Relaxed surfaces of ScRbO2 (Pna21)

Miller indices refer to the conventional cell with roughly a = 6.1 Å, b = 8.2 Å, c = 6.1 Å. A slab's termination, or an adsorbate's site, needn't be the most stable one. Unless it was free, the lattice is the bulk crystal's, which may come from another functional.

A (011) slab (24 O, 12 Rb and 12 Sc atoms), relaxed in r2SCAN with the first 16 atoms held:
48
Lattice="6.1378 0 0 0 10.328 0 0 0 29.2931" pbc="T T F"
Rb 0.29 4.378 12.844
Rb 2.779 9.542 12.844
O 0.133 0.216 13.381
O 2.936 5.38 13.381
Rb 3.359 2.643 14.092
Rb 5.848 7.807 14.092
Sc 0.293 0.899 15.23
O 6.005 2.832 15.212
Sc 2.776 6.063 15.23
O 3.202 7.996 15.212
O 2.171 0.657 15.811
O 0.898 5.82 15.811
Sc 5.844 4.367 16.449
O 3.967 4.994 16.404
Sc 3.362 9.531 16.449
O 5.24 10.158 16.404
Rb 0.38 0.964 8.101
Rb 2.689 6.128 8.101
O 2.92 1.786 8.549
O 0.149 6.95 8.549
Rb 5.766 4.375 9.294
Rb 3.44 9.539 9.294
Sc 2.769 2.54 10.29
O 3.185 4.521 10.29
Sc 0.3 7.704 10.29
O 6.022 9.685 10.29
O 0.843 2.326 10.855
O 2.226 7.49 10.855
Sc 5.832 0.868 11.548
O 3.944 1.458 11.533
Sc 3.375 6.032 11.548
O 5.262 6.622 11.533
Rb 2.782 2.722 17.672
Rb 0.287 7.886 17.672
O 0.135 3.726 18.282
O 2.934 8.89 18.282
Rb 5.878 0.979 19.093
Rb 3.329 6.143 19.093
Sc 0.306 4.34 20.121
Sc 2.763 9.504 20.121
O 3.163 1.123 20.163
O 6.044 6.287 20.163
O 2.209 4.036 20.586
O 0.86 9.2 20.586
Sc 3.391 2.695 21.224
O 5.204 3.225 21.18
Sc 5.816 7.859 21.224
O 4.003 8.389 21.18

A (210) slab (32 O, 16 Rb and 16 Sc atoms), relaxed in r2SCAN with the first 22 atoms held:
64
Lattice="6.0272 0 0 0 17.8614 0 0 0 28.5408" pbc="T T F"
Sc 3.004 10.873 12.285
Rb 0.084 13.057 12.463
Sc 3.004 3.903 13.002
O 1.104 4.451 13.032
O 4.118 5.534 13.146
Sc 6.018 6.082 13.175
Rb 3.098 14.789 13.714
Sc 6.018 16.974 13.892
O 3.335 10.731 14.232
O 4.118 17.411 14.224
Rb 3.098 7.866 14.448
O 0.321 15.106 14.477
O 3.335 2.755 14.582
Rb 0.084 9.996 14.611
O 1.104 0.45 14.836
O 0.321 7.131 14.827
Sc 3.004 0.888 15.167
Rb 0.084 3.072 15.345
Sc 3.004 11.779 15.884
O 1.104 12.327 15.914
O 4.118 13.41 16.028
Sc 6.018 13.958 16.057
Rb 3.017 16.95 7.944
Sc 5.869 1.301 8.431
O 3.997 1.57 8.504
O 0.331 17.298 8.63
O 3.277 4.841 9.061
O 0.938 2.605 9.244
Rb 0.021 5.215 9.299
Sc 2.928 3.051 9.488
O 4.116 15.466 10.041
O 1.176 14.5 10.129
Sc 2.976 13.93 10.182
Sc 6.012 16.089 10.196
Rb 3.08 6.81 10.879
Sc 5.961 9.103 11.182
O 4.123 9.532 11.337
O 3.315 2.752 11.408
O 0.269 7.247 11.478
O 3.337 12.74 11.623
Rb 3.071 0.004 11.662
O 0.217 17.084 11.847
O 1.106 10.418 11.922
Rb 0.027 2.156 11.998
Rb 3.004 4.959 16.655
Sc 5.937 7.042 16.789
O 4.032 7.477 16.882
O 3.359 0.742 17.124
O 0.162 5.129 17.205
O 3.393 10.611 17.395
Rb 0.083 17.65 17.468
O 1.01 8.426 17.667
O 0.312 14.949 17.651
Rb 3.092 14.96 18.011
Sc 2.977 8.732 18.051
Rb 0.017 11.075 18.238
O 1.061 2.379 18.506
Sc 2.898 1.978 18.561
O 4 3.488 18.855
Sc 5.964 4.068 18.882
O 3.361 8.295 19.865
O 0.339 5.167 20.341
Rb 0.151 7.846 20.382
Rb 3.138 5.625 20.645
